Relaxed structures from a DFT study of interstitial Cl at the Lomer edge dislocation in Si (Fd-3m)

They can include metastable forms and reference structures, such as a clean host or a free molecule. Learned potentials proposed many of the starting structures, and made any amorphous part.

The defect in the dipole's cell (ClSi560, charge -1), relaxed in r2SCAN:
561
Lattice="19.118 -19.3038 -1.9265 19.1181 19.3038 1.9234 0 0 15.3992" pbc="T T T"
Si 19.205 -17.247 -0.001
Si 21.221 -15.864 -0.002
Si 17.395 -15.84 -0.003
Si 15.9 -11.675 -0.001
Si 19.635 -11.735 -0.003
Si 23.476 -11.732 -0.003
Si 12.121 -11.564 -0.004
Si 25.456 -10.368 -0.003
Si 14.047 -10.298 -0.003
Si 17.79 -10.313 -0.002
Si 21.56 -10.341 -0.003
Si 8.278 -6.474 -0.001
Si 12.121 -6.473 -0.001
Si 15.835 -6.305 -0.002
Si 19.543 -6.187 -0.003
Si 23.408 -6.158 -0.003
Si 27.371 -6.051 -0.003
Si 31.308 -6.075 -0.002
Si 10.199 -5.24 -0.001
Si 6.495 -5.025 -0.001
Si 13.904 -5.021 -0.001
Si 17.587 -4.808 -0.002
Si 21.407 -4.794 -0.003
Si 25.315 -4.741 -0.003
Si 33.352 -4.746 -0.002
Si 29.364 -4.628 -0.002
Si 9.001 -1.25 -0.002
Si 11.379 -1.245 -0.001
Si 27.475 -0.904 -0.003
Si 5.417 -0.765 0
Si 14.94 -0.766 -0.002
Si 1.549 -0.709 -0.001
Si 18.732 -0.717 -0.002
Si 22.416 -0.678 -0.003
Si 35.921 -0.668 -0.003
Si 31.982 -0.558 -0.003
Cl 25.364 -0.37 0.003
Si 18.856 -18.591 1.923
Si 17.585 -14.482 1.923
Si 21.4 -14.494 1.923
Si 19.537 -13.103 1.922
Si 23.402 -13.134 1.922
Si 15.836 -12.983 1.928
Si 10.195 -9.016 1.924
Si 14.053 -9.011 1.922
Si 17.792 -8.977 1.923
Si 21.562 -8.949 1.921
Si 25.456 -8.932 1.921
Si 29.318 -8.934 1.923
Si 8.263 -7.75 1.924
Si 12.128 -7.749 1.923
Si 15.897 -7.621 1.923
Si 19.639 -7.556 1.921
Si 23.483 -7.563 1.92
Si 27.388 -7.49 1.924
Si 10.199 -3.994 1.924
Si 6.587 -3.724 1.925
Si 13.81 -3.72 1.925
Si 17.391 -3.454 1.924
Si 21.217 -3.423 1.92
Si 33.493 -3.35 1.924
Si 25.203 -3.325 1.907
Si 8.508 -2.481 1.925
Si 11.886 -2.477 1.924
Si 4.993 -2.099 1.925
Si 15.405 -2.094 1.921
Si 19.197 -2.043 1.922
Si 23.05 -1.994 1.912
Si 35.587 -2.021 1.922
Si 31.607 -1.909 1.934
Si 7.942 1.895 1.924
Si 12.431 1.898 1.926
Si 3.943 2.022 1.924
Si 16.402 2.038 1.929
Si 20.222 2.093 1.949
Si 34.525 2.101 1.922
Si 27.598 2.412 1.924
Si 31.021 2.51 1.948
Si 10.191 3.112 1.925
Si 6.048 3.342 1.923
Si 14.318 3.352 1.926
Si 18.233 3.462 1.934
Si 25.683 3.699 1.9
Si 32.943 3.743 1.933
Si 29.276 3.963 1.917
Si 8.259 7.482 1.924
Si 12.124 7.482 1.925
Si 16.022 7.575 1.926
Si 19.85 7.588 1.931
Si 23.602 7.624 1.926
Si 27.374 7.743 1.923
Si 10.196 8.923 1.925
Si 14.052 8.931 1.925
Si 17.933 8.973 1.927
Si 21.712 8.987 1.925
Si 25.45 9.008 1.923
Si 29.308 9.007 1.922
Si 23.685 12.993 1.923
Si 16.12 13.135 1.924
Si 19.982 13.108 1.924
Si 18.12 14.497 1.924
Si 21.933 14.487 1.923
Si 29.44 -3.234 1.975
Si 27.276 -2.063 2.025
Si 23.93 2.245 2.046
Si 21.976 3.572 1.963
Si 19.204 -17.247 3.848
Si 21.221 -15.865 3.847
Si 17.396 -15.839 3.848
Si 19.636 -11.734 3.847
Si 23.476 -11.731 3.847
Si 12.121 -11.565 3.845
Si 25.455 -10.367 3.847
Si 14.047 -10.299 3.846
Si 17.791 -10.311 3.849
Si 21.561 -10.34 3.846
Si 8.278 -6.474 3.849
Si 12.12 -6.474 3.849
Si 15.834 -6.308 3.848
Si 19.544 -6.187 3.845
Si 23.411 -6.158 3.84
Si 27.363 -6.05 3.849
Si 10.199 -5.24 3.849
Si 6.495 -5.025 3.85
Si 13.904 -5.023 3.849
Si 17.588 -4.812 3.847
Si 21.408 -4.793 3.844
Si 25.309 -4.729 3.84
Si 9.009 -1.246 3.848
Si 11.391 -1.243 3.85
Si 5.417 -0.765 3.85
Si 14.981 -0.762 3.848
Si 1.547 -0.708 3.85
Si 18.838 -0.708 3.849
Si 22.693 -0.675 3.85
Si 35.913 -0.666 3.847
Si 26.695 -0.576 3.83
Si 7.551 0.544 3.849
Si 12.844 0.551 3.849
Si 3.61 0.669 3.849
Si 16.777 0.687 3.848
Si 20.635 0.73 3.85
Si 24.5 0.756 3.836
Si 34.106 0.768 3.848
Si 30.515 1.241 3.848
Si 10.19 4.574 3.85
Si 6.174 4.741 3.849
Si 25.601 5.004 3.838
Si 29.297 5.223 3.841
Si 8.234 6.037 3.849
Si 23.668 6.302 3.845
Si 27.379 6.464 3.846
Si 31.222 6.46 3.842
Si 25.456 10.292 3.849
Si 23.613 11.68 3.848
Si 22.126 15.844 3.848
Si 18.306 15.867 3.849
Si 20.318 17.252 3.848
Si 15.902 -11.672 3.852
Si 31.311 -6.081 3.869
Si 33.348 -4.744 3.852
Si 29.367 -4.646 3.893
Si 31.975 -0.547 3.853
Si 28.133 1.224 3.861
Si 14.2 4.746 3.852
Si 18.075 4.823 3.86
Si 21.858 4.877 3.895
Si 33.027 5.037 3.857
Si 12.148 6.041 3.851
Si 16.086 6.181 3.854
Si 19.919 6.24 3.868
Si 21.722 10.321 3.85
Si 14.063 10.359 3.853
Si 17.948 10.358 3.853
Si 16.033 11.739 3.852
Si 19.878 11.743 3.85
Si 12.146 11.8 3.856
Si 18.854 -18.591 5.773
Si 17.586 -14.481 5.773
Si 21.4 -14.494 5.772
Si 19.538 -13.102 5.772
Si 23.402 -13.134 5.771
Si 15.83 -12.991 5.773
Si 10.195 -9.018 5.774
Si 14.051 -9.014 5.773
Si 17.794 -8.974 5.772
Si 21.563 -8.947 5.769
Si 25.453 -8.933 5.772
Si 29.314 -8.932 5.774
Si 12.127 -7.751 5.774
Si 8.264 -7.75 5.774
Si 15.896 -7.623 5.773
Si 19.641 -7.554 5.771
Si 23.484 -7.561 5.768
Si 27.383 -7.49 5.775
Si 10.201 -3.993 5.774
Si 6.589 -3.722 5.774
Si 13.815 -3.719 5.774
Si 17.399 -3.456 5.772
Si 21.22 -3.43 5.772
Si 25.165 -3.343 5.771
Si 33.469 -3.342 5.774
Si 29.325 -3.125 5.776
Si 8.512 -2.479 5.774
Si 11.89 -2.478 5.774
Si 4.992 -2.099 5.774
Si 15.414 -2.097 5.772
Si 19.211 -2.052 5.771
Si 23.069 -2.028 5.771
Si 35.574 -2.019 5.772
Si 27.068 -1.912 5.773
Si 31.572 -1.899 5.775
Si 7.945 1.895 5.774
Si 12.446 1.896 5.774
Si 3.944 2.022 5.774
Si 16.432 2.03 5.775
Si 20.28 2.063 5.778
Si 24.081 2.098 5.77
Si 34.527 2.102 5.772
Si 27.614 2.467 5.776
Si 31.002 2.478 5.775
Si 10.197 3.11 5.774
Si 6.049 3.342 5.773
Si 14.337 3.346 5.774
Si 18.274 3.442 5.774
Si 22.092 3.463 5.775
Si 25.689 3.709 5.769
Si 32.926 3.722 5.773
Si 29.303 3.983 5.771
Si 8.258 7.482 5.774
Si 12.125 7.482 5.775
Si 16.025 7.574 5.779
Si 19.851 7.59 5.79
Si 23.611 7.618 5.772
Si 27.374 7.74 5.773
Si 10.196 8.923 5.776
Si 14.053 8.93 5.779
Si 17.934 8.975 5.782
Si 21.719 8.982 5.773
Si 25.453 9.007 5.774
Si 29.308 9.005 5.771
Si 23.685 12.993 5.773
Si 16.117 13.139 5.776
Si 19.982 13.109 5.775
Si 18.119 14.498 5.775
Si 21.933 14.488 5.773
Si 19.204 -17.247 7.697
Si 21.221 -15.865 7.697
Si 17.396 -15.839 7.697
Si 15.902 -11.672 7.694
Si 19.637 -11.732 7.697
Si 23.475 -11.732 7.696
Si 12.121 -11.566 7.702
Si 25.454 -10.368 7.696
Si 14.047 -10.299 7.7
Si 17.792 -10.31 7.696
Si 21.563 -10.338 7.696
Si 8.278 -6.474 7.699
Si 12.121 -6.473 7.698
Si 15.835 -6.307 7.698
Si 19.544 -6.189 7.697
Si 23.405 -6.166 7.696
Si 27.355 -6.044 7.697
Si 31.282 -6.049 7.697
Si 10.199 -5.24 7.699
Si 6.495 -5.024 7.699
Si 13.905 -5.022 7.698
Si 17.59 -4.812 7.697
Si 21.407 -4.798 7.697
Si 25.299 -4.741 7.696
Si 33.337 -4.74 7.697
Si 29.321 -4.586 7.697
Si 9.011 -1.245 7.698
Si 11.394 -1.243 7.699
Si 5.417 -0.765 7.699
Si 14.987 -0.764 7.698
Si 1.546 -0.708 7.699
Si 18.849 -0.712 7.698
Si 22.713 -0.682 7.697
Si 35.909 -0.666 7.696
Si 26.659 -0.558 7.697
Si 31.966 -0.545 7.697
Si 7.552 0.544 7.699
Si 12.85 0.549 7.698
Si 3.609 0.668 7.699
Si 16.787 0.681 7.698
Si 20.652 0.717 7.698
Si 24.512 0.764 7.698
Si 34.102 0.768 7.696
Si 28.118 1.23 7.697
Si 30.502 1.24 7.698
Si 10.193 4.573 7.698
Si 6.174 4.741 7.698
Si 14.21 4.742 7.699
Si 18.096 4.808 7.698
Si 21.909 4.818 7.698
Si 25.598 5.013 7.697
Si 33.019 5.025 7.697
Si 29.307 5.231 7.697
Si 8.235 6.036 7.698
Si 12.153 6.037 7.699
Si 16.101 6.17 7.698
Si 19.956 6.203 7.698
Si 23.67 6.303 7.697
Si 27.383 6.462 7.697
Si 31.229 6.466 7.696
Si 21.726 10.319 7.698
Si 25.457 10.293 7.698
Si 14.063 10.358 7.706
Si 17.944 10.366 7.7
Si 16.03 11.743 7.701
Si 19.88 11.741 7.699
Si 23.614 11.681 7.698
Si 12.146 11.795 7.713
Si 22.123 15.845 7.698
Si 18.297 15.87 7.699
Si 20.314 17.252 7.698
Si 18.856 -18.591 9.622
Si 17.585 -14.482 9.622
Si 21.4 -14.493 9.622
Si 19.538 -13.102 9.622
Si 23.401 -13.134 9.621
Si 15.837 -12.982 9.618
Si 10.195 -9.016 9.623
Si 14.053 -9.012 9.624
Si 17.792 -8.977 9.623
Si 21.563 -8.948 9.624
Si 25.454 -8.934 9.621
Si 29.315 -8.933 9.619
Si 8.263 -7.75 9.623
Si 12.128 -7.75 9.623
Si 15.898 -7.622 9.623
Si 19.64 -7.556 9.623
Si 23.484 -7.562 9.624
Si 27.383 -7.491 9.618
Si 10.201 -3.993 9.624
Si 6.589 -3.722 9.623
Si 13.815 -3.719 9.623
Si 17.399 -3.456 9.622
Si 21.22 -3.43 9.622
Si 25.165 -3.343 9.622
Si 33.469 -3.342 9.621
Si 29.326 -3.125 9.619
Si 8.512 -2.479 9.623
Si 11.89 -2.478 9.624
Si 4.992 -2.099 9.624
Si 15.414 -2.097 9.623
Si 19.211 -2.052 9.624
Si 23.069 -2.028 9.624
Si 35.575 -2.02 9.621
Si 27.068 -1.913 9.621
Si 31.572 -1.899 9.619
Si 7.944 1.895 9.623
Si 12.445 1.896 9.623
Si 3.943 2.022 9.623
Si 16.433 2.029 9.621
Si 20.281 2.062 9.618
Si 24.081 2.098 9.626
Si 34.527 2.103 9.619
Si 27.614 2.467 9.617
Si 31.001 2.478 9.62
Si 10.197 3.11 9.623
Si 6.049 3.342 9.623
Si 14.337 3.346 9.623
Si 18.275 3.441 9.623
Si 22.093 3.462 9.622
Si 25.689 3.709 9.625
Si 32.926 3.722 9.621
Si 29.303 3.983 9.623
Si 8.257 7.481 9.623
Si 12.125 7.48 9.622
Si 16.028 7.569 9.62
Si 19.852 7.589 9.607
Si 23.611 7.617 9.623
Si 27.374 7.739 9.622
Si 10.194 8.922 9.623
Si 14.058 8.922 9.621
Si 17.935 8.973 9.616
Si 21.719 8.981 9.623
Si 25.453 9.007 9.621
Si 29.308 9.004 9.623
Si 23.684 12.994 9.622
Si 16.11 13.142 9.624
Si 19.979 13.11 9.622
Si 18.115 14.499 9.623
Si 21.932 14.488 9.623
Si 19.205 -17.247 11.547
Si 21.221 -15.864 11.546
Si 17.395 -15.84 11.547
Si 15.9 -11.675 11.547
Si 19.635 -11.734 11.548
Si 23.475 -11.731 11.547
Si 12.122 -11.564 11.55
Si 25.455 -10.368 11.546
Si 14.048 -10.298 11.549
Si 17.79 -10.313 11.548
Si 21.561 -10.34 11.547
Si 8.278 -6.474 11.548
Si 12.121 -6.473 11.547
Si 15.835 -6.307 11.548
Si 19.544 -6.188 11.548
Si 27.363 -6.051 11.544
Si 31.311 -6.081 11.525
Si 10.199 -5.24 11.548
Si 6.494 -5.025 11.547
Si 13.904 -5.022 11.547
Si 17.589 -4.811 11.547
Si 21.408 -4.794 11.549
Si 33.349 -4.746 11.541
Si 29.367 -4.646 11.502
Si 9.009 -1.246 11.548
Si 11.391 -1.243 11.548
Si 5.417 -0.766 11.549
Si 14.981 -0.763 11.547
Si 1.547 -0.708 11.548
Si 18.838 -0.708 11.546
Si 22.694 -0.676 11.545
Si 35.913 -0.666 11.545
Si 31.975 -0.547 11.54
Si 7.551 0.544 11.548
Si 12.845 0.551 11.548
Si 3.61 0.668 11.548
Si 16.778 0.687 11.548
Si 20.636 0.729 11.546
Si 34.106 0.768 11.544
Si 28.132 1.224 11.532
Si 30.515 1.241 11.547
Si 10.19 4.574 11.547
Si 6.173 4.741 11.548
Si 14.2 4.745 11.546
Si 18.077 4.821 11.538
Si 21.858 4.877 11.501
Si 33.028 5.037 11.536
Si 8.233 6.037 11.547
Si 12.147 6.039 11.546
Si 16.088 6.177 11.545
Si 19.919 6.239 11.529
Si 23.669 6.302 11.55
Si 27.379 6.464 11.549
Si 21.722 10.321 11.545
Si 25.456 10.292 11.546
Si 14.065 10.355 11.541
Si 17.948 10.357 11.544
Si 16.033 11.738 11.545
Si 19.877 11.743 11.546
Si 23.613 11.68 11.546
Si 12.147 11.794 11.534
Si 22.123 15.844 11.548
Si 18.298 15.869 11.547
Si 20.314 17.252 11.547
Si 23.411 -6.158 11.552
Si 25.309 -4.729 11.553
Si 26.695 -0.576 11.564
Si 24.501 0.755 11.559
Si 25.601 5.004 11.557
Si 29.297 5.223 11.553
Si 31.223 6.46 11.551
Si 23.93 2.244 13.348
Si 29.44 -3.234 13.419
Si 27.276 -2.063 13.369
Si 20.222 2.092 13.448
Si 31.022 2.51 13.447
Si 21.975 3.571 13.433
Si 18.86 -18.591 13.472
Si 17.583 -14.483 13.472
Si 21.399 -14.494 13.472
Si 19.536 -13.104 13.472
Si 23.401 -13.134 13.471
Si 15.831 -12.987 13.473
Si 10.195 -9.015 13.473
Si 14.053 -9.011 13.473
Si 17.792 -8.977 13.473
Si 21.562 -8.949 13.472
Si 25.456 -8.933 13.472
Si 29.318 -8.934 13.47
Si 8.263 -7.75 13.473
Si 12.128 -7.749 13.473
Si 15.898 -7.621 13.473
Si 19.639 -7.556 13.473
Si 23.483 -7.563 13.473
Si 27.389 -7.491 13.47
Si 10.199 -3.994 13.473
Si 6.587 -3.725 13.472
Si 13.81 -3.72 13.472
Si 17.391 -3.454 13.471
Si 21.217 -3.423 13.473
Si 33.494 -3.352 13.469
Si 25.204 -3.325 13.486
Si 8.508 -2.481 13.471
Si 11.886 -2.477 13.474
Si 4.992 -2.099 13.474
Si 15.405 -2.094 13.474
Si 19.198 -2.043 13.474
Si 23.051 -1.994 13.482
Si 35.587 -2.022 13.471
Si 31.608 -1.91 13.46
Si 7.942 1.895 13.473
Si 12.431 1.898 13.471
Si 3.943 2.022 13.473
Si 16.402 2.037 13.468
Si 34.525 2.101 13.47
Si 27.598 2.412 13.469
Si 10.19 3.112 13.472
Si 6.048 3.342 13.473
Si 14.319 3.352 13.473
Si 18.233 3.461 13.464
Si 25.682 3.698 13.494
Si 32.944 3.744 13.46
Si 29.276 3.963 13.476
Si 8.258 7.482 13.473
Si 12.124 7.481 13.472
Si 16.024 7.573 13.471
Si 19.85 7.588 13.466
Si 23.602 7.624 13.469
Si 27.374 7.743 13.472
Si 10.195 8.923 13.471
Si 14.053 8.929 13.47
Si 17.933 8.973 13.47
Si 21.712 8.987 13.47
Si 25.45 9.008 13.472
Si 29.309 9.007 13.472
Si 23.684 12.992 13.471
Si 16.119 13.136 13.471
Si 19.981 13.109 13.472
Si 18.119 14.497 13.471
Si 21.933 14.487 13.472
Si 7.549 0.544 15.398
Si 12.821 0.553 15.398
Si 3.61 0.669 15.398
Si 16.716 0.693 15.398
Si 20.461 0.776 15.398
Si 34.112 0.762 15.396
Si 23.744 1.185 15.397
Si 28.269 1.248 15.396
Si 30.616 1.304 15.397
Si 10.19 4.573 15.398
Si 6.173 4.741 15.398
Si 14.198 4.747 15.399
Si 18.075 4.82 15.399
Si 21.86 4.872 15.398
Si 25.587 5.026 15.397
Si 33.021 5.03 15.396
Si 29.296 5.221 15.396
Si 8.233 6.037 15.398
Si 12.147 6.042 15.398
Si 16.086 6.18 15.399
Si 19.919 6.238 15.398
Si 23.655 6.315 15.397
Si 27.38 6.467 15.397
Si 31.221 6.459 15.396
Si 21.721 10.321 15.397
Si 25.455 10.292 15.397
Si 14.063 10.358 15.395
Si 17.948 10.356 15.398
Si 16.034 11.738 15.397
Si 19.877 11.743 15.397
Si 23.612 11.68 15.397
Si 12.146 11.8 15.391
Si 22.126 15.843 15.397
Si 18.306 15.866 15.397
Si 20.318 17.251 15.397
